Relaxed structures from a DFT study of SiClI3 adsorbed on Si-terminated hexagonal MoSi2(10-11)

They can include metastable forms and reference structures, such as a clean host or a free molecule. Learned potentials proposed many of the starting structures, and made any amorphous part.

A slab (ClI3Mo18Si43), relaxed in rev-vdW-DF2 with the first 27 atoms held:
65
Lattice="10.3614 0 0 -1.1248 10.3002 0 0 0 25" pbc="T T F"
Si 4.466 0.665 6
Si 9.451 2.389 6.018
Si 7.545 4.098 6
Si 2.169 5.822 6.018
Si 0.262 7.532 6
Si 5.248 9.255 6.018
Si 1.502 1.751 6.596
Si 4.58 5.184 6.596
Si 7.659 8.617 6.596
Si 7.383 1.099 7.139
Mo 5.476 2.832 7.148
Si 0.1 4.532 7.139
Mo 8.555 6.265 7.148
Si 3.179 7.965 7.139
Mo 1.273 9.699 7.148
Mo 9.818 0.487 7.717
Mo 2.536 3.92 7.717
Mo 5.614 7.354 7.717
Si 3.408 1.566 8.296
Mo 8.417 3.292 8.287
Si 6.487 4.999 8.296
Mo 1.134 6.726 8.287
Si -0.796 8.433 8.296
Mo 4.213 10.159 8.287
Si 0.491 2.657 8.839
Si 3.57 6.09 8.839
Si 6.649 9.524 8.839
Si 1.392 0.372 9.375
Si 6.366 2.106 9.429
Si 4.469 3.806 9.374
Si 9.444 5.539 9.43
Si 7.549 7.239 9.375
Si 2.161 8.971 9.432
Si 8.771 1.477 10.079
Si 1.488 4.913 10.084
Si 4.566 8.35 10.084
Mo 2.34 2.557 10.48
Mo 5.421 5.994 10.478
Mo 8.502 9.422 10.476
Si 4.275 0.84 10.592
Si 7.352 4.275 10.591
Si 0.072 7.705 10.592
Mo 6.708 0.194 11.173
Mo 9.783 3.625 11.171
Mo 2.501 7.056 11.18
Mo 5.26 3.054 11.611
Mo 8.338 6.486 11.616
Mo 1.056 9.922 11.617
Si 0.312 1.28 11.838
Si 3.397 4.711 11.837
Si 6.477 8.149 11.838
Si 7.66 2.404 12.227
Si 0.376 5.834 12.231
Si 3.455 9.27 12.232
Si 8.779 0.018 12.827
Si 3.233 1.737 12.827
Si 1.485 3.447 12.832
Si 6.301 5.165 12.826
Si 4.576 6.888 12.832
Si 9.383 8.604 12.826
I 5.749 0.011 15.607
I 8.45 2.987 15.553
I 4.592 3.805 16.319
Si 6.376 2.164 16.611
Cl 6.746 1.893 18.613

A slab (ClI3Mo18Si43), relaxed in rev-vdW-DF2 with the first 27 atoms held:
65
Lattice="10.3614 0 0 -1.1248 10.3002 0 0 0 25" pbc="T T F"
Si 4.466 0.665 6
Si 9.451 2.389 6.018
Si 7.545 4.098 6
Si 2.169 5.822 6.018
Si 0.262 7.532 6
Si 5.248 9.255 6.018
Si 1.502 1.751 6.596
Si 4.58 5.184 6.596
Si 7.659 8.617 6.596
Si 7.383 1.099 7.139
Mo 5.476 2.832 7.148
Si 0.1 4.532 7.139
Mo 8.555 6.265 7.148
Si 3.179 7.965 7.139
Mo 1.273 9.699 7.148
Mo 9.818 0.487 7.717
Mo 2.536 3.92 7.717
Mo 5.614 7.354 7.717
Si 3.408 1.566 8.296
Mo 8.417 3.292 8.287
Si 6.487 4.999 8.296
Mo 1.134 6.726 8.287
Si -0.796 8.433 8.296
Mo 4.213 10.159 8.287
Si 0.491 2.657 8.839
Si 3.57 6.09 8.839
Si 6.649 9.524 8.839
Si 1.392 0.373 9.375
Si 6.365 2.106 9.43
Si 4.47 3.806 9.374
Si 9.443 5.54 9.43
Si 7.548 7.239 9.375
Si 2.16 8.971 9.432
Si 8.768 1.48 10.082
Si 1.486 4.915 10.085
Si 4.564 8.349 10.087
Mo 2.344 2.56 10.479
Mo 5.421 5.993 10.476
Mo 8.502 9.424 10.472
Si 4.272 0.839 10.592
Si 7.351 4.272 10.595
Si 0.07 7.707 10.596
Mo 6.703 0.191 11.171
Mo 9.783 3.626 11.168
Mo 2.5 7.058 11.181
Mo 5.261 3.055 11.615
Mo 8.338 6.486 11.617
Mo 1.053 9.923 11.62
Si 0.317 1.286 11.835
Si 3.396 4.713 11.831
Si 6.479 8.151 11.839
Si 7.66 2.396 12.235
Si 0.377 5.831 12.233
Si 3.456 9.277 12.239
Si 8.768 0.028 12.817
Si 3.23 1.744 12.831
Si 1.484 3.452 12.831
Si 6.289 5.168 12.822
Si 4.572 6.89 12.828
Si 9.368 8.611 12.83
I 8.409 3.932 15.565
I 6.75 0.298 15.946
I 0.384 0.766 16.324
Si 8.554 1.771 16.737
Cl 8.311 2.08 18.752

A slab (ClI3Mo18Si43), relaxed in rev-vdW-DF2 with the first 27 atoms held:
65
Lattice="10.3614 0 0 -1.1248 10.3002 0 0 0 25" pbc="T T F"
Si 4.466 0.665 6
Si 9.451 2.389 6.018
Si 7.545 4.098 6
Si 2.169 5.822 6.018
Si 0.262 7.532 6
Si 5.248 9.255 6.018
Si 1.502 1.751 6.596
Si 4.58 5.184 6.596
Si 7.659 8.617 6.596
Si 7.383 1.099 7.139
Mo 5.476 2.832 7.148
Si 0.1 4.532 7.139
Mo 8.555 6.265 7.148
Si 3.179 7.965 7.139
Mo 1.273 9.699 7.148
Mo 9.818 0.487 7.717
Mo 2.536 3.92 7.717
Mo 5.614 7.354 7.717
Si 3.408 1.566 8.296
Mo 8.417 3.292 8.287
Si 6.487 4.999 8.296
Mo 1.134 6.726 8.287
Si -0.796 8.433 8.296
Mo 4.213 10.159 8.287
Si 0.491 2.657 8.839
Si 3.57 6.09 8.839
Si 6.649 9.524 8.839
Si 1.391 0.372 9.375
Si 6.364 2.103 9.432
Si 4.471 3.806 9.375
Si 9.444 5.539 9.43
Si 7.549 7.239 9.374
Si 2.16 8.973 9.43
Si 8.767 1.482 10.088
Si 1.486 4.913 10.082
Si 4.565 8.348 10.085
Mo 2.345 2.557 10.472
Mo 5.423 5.992 10.479
Mo 8.501 9.427 10.477
Si 4.274 0.84 10.596
Si 7.351 4.272 10.591
Si 0.069 7.705 10.594
Mo 6.704 0.19 11.181
Mo 9.782 3.625 11.171
Mo 2.501 7.059 11.168
Mo 5.257 3.056 11.619
Mo 8.339 6.488 11.613
Mo 1.056 9.919 11.617
Si 0.322 1.284 11.84
Si 3.397 4.719 11.835
Si 6.475 8.146 11.831
Si 7.66 2.41 12.239
Si 0.378 5.829 12.233
Si 3.456 9.263 12.233
Si 8.777 0.024 12.828
Si 3.21 1.743 12.829
Si 1.488 3.461 12.816
Si 6.309 5.177 12.832
Si 4.562 6.884 12.831
Si 9.367 8.599 12.823
I 1.055 7.215 15.576
I 9.821 3.547 15.929
I 3.443 4.096 16.365
Si 1.225 5.054 16.744
Cl 0.946 5.356 18.756

A slab (ClI3Mo18Si43), relaxed in rev-vdW-DF2 with the first 27 atoms held:
65
Lattice="10.3614 0 0 -1.1248 10.3002 0 0 0 25" pbc="T T F"
Si 4.466 0.665 6
Si 9.451 2.389 6.018
Si 7.545 4.098 6
Si 2.169 5.822 6.018
Si 0.262 7.532 6
Si 5.248 9.255 6.018
Si 1.502 1.751 6.596
Si 4.58 5.184 6.596
Si 7.659 8.617 6.596
Si 7.383 1.099 7.139
Mo 5.476 2.832 7.148
Si 0.1 4.532 7.139
Mo 8.555 6.265 7.148
Si 3.179 7.965 7.139
Mo 1.273 9.699 7.148
Mo 9.818 0.487 7.717
Mo 2.536 3.92 7.717
Mo 5.614 7.354 7.717
Si 3.408 1.566 8.296
Mo 8.417 3.292 8.287
Si 6.487 4.999 8.296
Mo 1.134 6.726 8.287
Si -0.796 8.433 8.296
Mo 4.213 10.159 8.287
Si 0.491 2.657 8.839
Si 3.57 6.09 8.839
Si 6.649 9.524 8.839
Si 1.391 0.372 9.375
Si 6.365 2.104 9.432
Si 4.471 3.805 9.375
Si 9.445 5.54 9.429
Si 7.548 7.239 9.374
Si 2.161 8.973 9.43
Si 8.77 1.483 10.084
Si 1.488 4.91 10.079
Si 4.567 8.347 10.084
Mo 2.345 2.556 10.476
Mo 5.419 5.99 10.48
Mo 8.5 9.428 10.478
Si 4.275 0.838 10.592
Si 7.354 4.273 10.592
Si 0.069 7.709 10.59
Mo 6.705 0.189 11.18
Mo 9.787 3.628 11.173
Mo 2.5 7.058 11.171
Mo 5.26 3.055 11.617
Mo 8.339 6.488 11.611
Mo 1.056 9.919 11.616
Si 0.319 1.282 11.838
Si 3.391 4.714 11.838
Si 6.476 8.144 11.837
Si 7.659 2.403 12.232
Si 0.377 5.837 12.227
Si 3.455 9.268 12.231
Si 8.78 0.022 12.832
Si 3.225 1.737 12.826
Si 1.497 3.451 12.827
Si 6.312 5.17 12.827
Si 4.564 6.881 12.832
Si 9.38 8.598 12.826
I 8.827 3.444 15.606
I 1.163 6.423 15.553
I 7.664 7.237 16.315
Si 9.45 5.598 16.609
Cl -0.542 5.329 18.612
